Relaxed structures from a DFT study of gaseous RuF3Cl; name: chlorotrifluororuthenium

They can include metastable forms and fragments. An ion may have rearranged or come apart. Learned potentials proposed many of the starting structures.

The neutral form of RuF3Cl (1 Cl, 3 F and 1 Ru atoms, quintet), relaxed in ωB97X-D3(BJ):
5
pbc="F F F"
Ru -0.059 0.046 0.033
F -0.444 -0.981 1.509
F -1.78 -0.139 -0.61
F 0.205 1.57 -0.959
Cl 2.077 -0.497 0.027

The cation of RuF3Cl (1 Cl, 3 F and 1 Ru atoms, charge +1, doublet), relaxed in ωB97X-D3(BJ):
5
pbc="F F F"
Ru -0.142 0.129 0.103
F -0.425 -0.46 1.728
F -1.245 -0.643 -1.044
F 0.143 1.796 -0.357
Cl 1.669 -0.822 -0.43

The anion of RuF3Cl (1 Cl, 3 F and 1 Ru atoms, charge -1, quartet), relaxed in ωB97X-D3(BJ):
5
pbc="F F F"
Ru -0.063 0.001 -0.018
F -0.518 -1.143 1.408
F -1.889 0.005 -0.554
F 0.336 1.143 -1.462
Cl 2.135 -0.006 0.626
